Relaxed structures from a DFT study of CO adsorbed on 4H-SiC(0001), with one H on each top Si atom

They can include metastable forms and reference structures, such as a clean host or a free molecule. Learned potentials proposed many of the starting structures, and made any amorphous part.

A slab (C49H24OSi48), relaxed in r2SCAN+rVV10 with the first 36 atoms held:
122
Lattice="10.6518 0 0 -5.3259 9.2248 0 0 0 28" pbc="T T F"
H 0 0 5
H 5.326 0 5
H 2.663 1.537 5
H 7.989 1.537 5
H 0 3.075 5
H 5.326 3.075 5
H -2.663 4.612 5
H 2.663 4.612 5
H 0 6.15 5
H 5.326 6.15 5
H -2.663 7.687 5
H 2.663 7.687 5
C 0 0 6.098
C 5.326 0 6.098
C 2.663 1.537 6.098
C 7.989 1.537 6.098
C 0 3.075 6.098
C 5.326 3.075 6.098
C -2.663 4.612 6.098
C 2.663 4.612 6.098
C 0 6.15 6.098
C 5.326 6.15 6.098
C -2.663 7.687 6.098
C 2.663 7.687 6.098
Si 3.551 0 6.729
Si 8.877 0 6.729
Si 0.888 1.537 6.729
Si 6.213 1.537 6.729
Si -1.775 3.075 6.729
Si 3.551 3.075 6.729
Si 0.888 4.612 6.729
Si 6.213 4.612 6.729
Si -1.775 6.15 6.729
Si 3.551 6.15 6.729
Si -4.438 7.687 6.729
Si 0.888 7.687 6.729
C 3.551 0 8.617
C 8.877 0 8.617
C 0.888 1.537 8.617
C 6.214 1.537 8.617
C -1.775 3.075 8.617
C 3.551 3.075 8.617
C 0.888 4.612 8.617
C 6.214 4.612 8.617
C -1.775 6.15 8.617
C 3.551 6.15 8.617
C -4.438 7.687 8.617
C 0.888 7.687 8.617
Si 0 0 9.246
Si 5.326 0 9.246
Si 2.663 1.537 9.246
Si 7.989 1.537 9.246
Si 0 3.075 9.246
Si 5.326 3.075 9.246
Si -2.663 4.612 9.246
Si 2.663 4.612 9.246
Si 0 6.15 9.246
Si 5.326 6.15 9.246
Si -2.663 7.687 9.246
Si 2.663 7.687 9.246
C 0 0 11.129
C 5.326 0 11.129
C 2.663 1.538 11.129
C 7.989 1.537 11.129
C 0 3.075 11.129
C 5.326 3.075 11.129
C -2.663 4.612 11.129
C 2.663 4.612 11.129
C 0 6.15 11.129
C 5.326 6.15 11.129
C -2.663 7.687 11.129
C 2.663 7.687 11.129
Si 1.776 0 11.763
Si 7.101 0 11.764
Si -0.887 1.538 11.763
Si 4.439 1.537 11.764
Si 1.776 3.075 11.764
Si 7.101 3.075 11.764
Si -0.887 4.612 11.764
Si 4.439 4.612 11.764
Si -3.55 6.15 11.763
Si 1.776 6.15 11.764
Si -0.887 7.687 11.763
Si 4.438 7.687 11.763
C 1.776 0 13.655
C 7.101 0 13.656
C -0.887 1.538 13.655
C 4.438 1.537 13.656
C 1.776 3.075 13.656
C 7.102 3.075 13.656
C -0.887 4.612 13.656
C 4.439 4.612 13.656
C -3.55 6.15 13.655
C 1.776 6.15 13.656
C -0.887 7.687 13.655
C 4.438 7.687 13.655
Si 0 0 14.27
Si 5.326 0 14.273
Si 2.663 1.537 14.274
Si 7.989 1.538 14.273
Si 0 3.075 14.273
Si 5.326 3.075 14.273
Si -2.663 4.612 14.273
Si 2.663 4.612 14.273
Si 0 6.15 14.272
Si 5.326 6.15 14.272
Si -2.663 7.687 14.27
Si 2.663 7.687 14.273
H 10.65 0.001 15.761
H 2.662 1.535 15.764
H 7.99 1.537 15.763
H 0 3.074 15.763
H 5.326 3.074 15.763
H -2.663 4.614 15.763
H 2.663 4.612 15.763
H 0 6.151 15.763
H 5.327 6.151 15.763
H -2.66 7.686 15.76
H 2.665 7.687 15.763
H -0.001 9.224 15.763
O 6.202 7.599 18.422
C -3.899 8.579 18.355

A slab (C49H24OSi48), relaxed in r2SCAN+rVV10 with the first 36 atoms held:
122
Lattice="10.6518 0 0 -5.3259 9.2248 0 0 0 28" pbc="T T F"
H 0 0 5
H 5.326 0 5
H 2.663 1.537 5
H 7.989 1.537 5
H 0 3.075 5
H 5.326 3.075 5
H -2.663 4.612 5
H 2.663 4.612 5
H 0 6.15 5
H 5.326 6.15 5
H -2.663 7.687 5
H 2.663 7.687 5
C 0 0 6.098
C 5.326 0 6.098
C 2.663 1.537 6.098
C 7.989 1.537 6.098
C 0 3.075 6.098
C 5.326 3.075 6.098
C -2.663 4.612 6.098
C 2.663 4.612 6.098
C 0 6.15 6.098
C 5.326 6.15 6.098
C -2.663 7.687 6.098
C 2.663 7.687 6.098
Si 3.551 0 6.729
Si 8.877 0 6.729
Si 0.888 1.537 6.729
Si 6.213 1.537 6.729
Si -1.775 3.075 6.729
Si 3.551 3.075 6.729
Si 0.888 4.612 6.729
Si 6.213 4.612 6.729
Si -1.775 6.15 6.729
Si 3.551 6.15 6.729
Si -4.438 7.687 6.729
Si 0.888 7.687 6.729
C 3.551 0 8.617
C 8.877 0 8.617
C 0.888 1.537 8.617
C 6.214 1.537 8.617
C -1.775 3.075 8.617
C 3.551 3.075 8.617
C 0.888 4.612 8.617
C 6.214 4.612 8.617
C -1.775 6.15 8.617
C 3.551 6.15 8.617
C -4.438 7.687 8.617
C 0.888 7.687 8.617
Si 0 0 9.246
Si 5.326 0 9.246
Si 2.663 1.537 9.246
Si 7.989 1.537 9.246
Si 0 3.075 9.246
Si 5.326 3.075 9.246
Si -2.663 4.612 9.246
Si 2.663 4.612 9.246
Si 0 6.15 9.246
Si 5.326 6.15 9.246
Si -2.663 7.687 9.246
Si 2.663 7.687 9.246
C 0 0 11.129
C 5.326 0 11.129
C 2.663 1.537 11.129
C 7.989 1.537 11.129
C 0 3.075 11.129
C 5.326 3.075 11.129
C -2.663 4.612 11.129
C 2.663 4.612 11.129
C 0 6.15 11.129
C 5.326 6.15 11.129
C -2.663 7.687 11.129
C 2.663 7.687 11.129
Si 1.776 0 11.764
Si 7.101 0 11.763
Si -0.887 1.537 11.763
Si 4.438 1.537 11.763
Si 1.775 3.075 11.764
Si 7.101 3.075 11.763
Si -0.888 4.612 11.764
Si 4.438 4.612 11.763
Si -3.55 6.15 11.764
Si 1.775 6.15 11.764
Si -0.888 7.687 11.764
Si 4.438 7.687 11.764
C 1.776 0 13.656
C 7.101 0 13.655
C -0.887 1.537 13.655
C 4.438 1.537 13.655
C 1.775 3.075 13.656
C 7.101 3.075 13.655
C -0.888 4.612 13.656
C 4.438 4.612 13.655
C -3.55 6.15 13.656
C 1.775 6.15 13.656
C -0.887 7.687 13.656
C 4.438 7.687 13.656
Si 0 0 14.273
Si 5.326 0 14.274
Si 2.663 1.537 14.273
Si 7.989 1.537 14.27
Si 0 3.075 14.273
Si 5.325 3.075 14.27
Si -2.663 4.612 14.273
Si 2.663 4.612 14.273
Si 0 6.15 14.273
Si 5.326 6.15 14.273
Si -2.663 7.687 14.273
Si 2.663 7.687 14.273
H -0.001 0.001 15.763
H 5.327 0.001 15.764
H 2.664 1.538 15.763
H 7.992 1.536 15.76
H -0.001 3.074 15.763
H 5.323 3.076 15.76
H 2.664 4.612 15.763
H 7.988 4.61 15.764
H 0 6.15 15.764
H 5.326 6.149 15.763
H -2.663 7.687 15.764
H 2.663 7.688 15.764
C 6.489 2.002 18.378
O 6.989 3.009 18.448

A slab (C49H24OSi48), relaxed in r2SCAN+rVV10 with the first 36 atoms held:
122
Lattice="10.6518 0 0 -5.3259 9.2248 0 0 0 28" pbc="T T F"
H 0 0 5
H 5.326 0 5
H 2.663 1.537 5
H 7.989 1.537 5
H 0 3.075 5
H 5.326 3.075 5
H -2.663 4.612 5
H 2.663 4.612 5
H 0 6.15 5
H 5.326 6.15 5
H -2.663 7.687 5
H 2.663 7.687 5
C 0 0 6.098
C 5.326 0 6.098
C 2.663 1.537 6.098
C 7.989 1.537 6.098
C 0 3.075 6.098
C 5.326 3.075 6.098
C -2.663 4.612 6.098
C 2.663 4.612 6.098
C 0 6.15 6.098
C 5.326 6.15 6.098
C -2.663 7.687 6.098
C 2.663 7.687 6.098
Si 3.551 0 6.729
Si 8.877 0 6.729
Si 0.888 1.537 6.729
Si 6.213 1.537 6.729
Si -1.775 3.075 6.729
Si 3.551 3.075 6.729
Si 0.888 4.612 6.729
Si 6.213 4.612 6.729
Si -1.775 6.15 6.729
Si 3.551 6.15 6.729
Si -4.438 7.687 6.729
Si 0.888 7.687 6.729
C 3.551 0 8.617
C 8.877 0 8.617
C 0.888 1.537 8.617
C 6.214 1.537 8.617
C -1.775 3.075 8.617
C 3.551 3.075 8.617
C 0.888 4.612 8.617
C 6.214 4.612 8.617
C -1.775 6.15 8.617
C 3.551 6.15 8.617
C -4.438 7.687 8.617
C 0.888 7.687 8.617
Si 0 0 9.246
Si 5.326 0 9.246
Si 2.663 1.538 9.246
Si 7.989 1.538 9.246
Si 0 3.075 9.246
Si 5.326 3.075 9.246
Si -2.663 4.612 9.246
Si 2.663 4.612 9.246
Si 0 6.15 9.246
Si 5.326 6.15 9.246
Si -2.663 7.687 9.246
Si 2.663 7.687 9.246
C 0 0 11.129
C 5.326 0 11.129
C 2.663 1.538 11.129
C 7.989 1.538 11.13
C 0 3.075 11.129
C 5.326 3.075 11.13
C -2.663 4.612 11.129
C 2.663 4.612 11.129
C 0 6.15 11.129
C 5.326 6.15 11.129
C -2.663 7.687 11.129
C 2.663 7.688 11.129
Si 1.775 0 11.764
Si 7.101 0 11.764
Si -0.888 1.538 11.764
Si 4.438 1.538 11.764
Si 1.775 3.075 11.764
Si 7.101 3.075 11.764
Si -0.888 4.612 11.763
Si 4.438 4.612 11.764
Si -3.551 6.15 11.763
Si 1.776 6.15 11.764
Si -0.887 7.688 11.764
Si 4.438 7.687 11.764
C 1.775 0 13.656
C 7.101 0 13.656
C -0.888 1.538 13.656
C 4.438 1.538 13.656
C 1.775 3.075 13.656
C 7.101 3.075 13.657
C -0.888 4.612 13.655
C 4.438 4.612 13.656
C -3.551 6.15 13.655
C 1.776 6.15 13.655
C -0.888 7.688 13.656
C 4.438 7.688 13.656
Si 0 0 14.273
Si 5.326 0 14.275
Si 2.663 1.538 14.273
Si 7.989 1.537 14.274
Si 0 3.075 14.273
Si 5.326 3.075 14.274
Si -2.663 4.613 14.273
Si 2.663 4.613 14.273
Si 0 6.15 14.27
Si 5.326 6.15 14.273
Si -2.663 7.687 14.27
Si 2.663 7.688 14.273
H 0.001 0 15.763
H 2.663 1.537 15.764
H 7.989 1.537 15.764
H 0 3.076 15.764
H 5.325 3.075 15.764
H -2.662 4.616 15.763
H 2.663 4.614 15.763
H 0.002 6.149 15.761
H 5.327 6.151 15.763
H -2.666 7.688 15.761
H 2.663 7.687 15.763
H -0.001 9.223 15.765
O -1.815 5.882 18.391
C -1.367 6.914 18.35
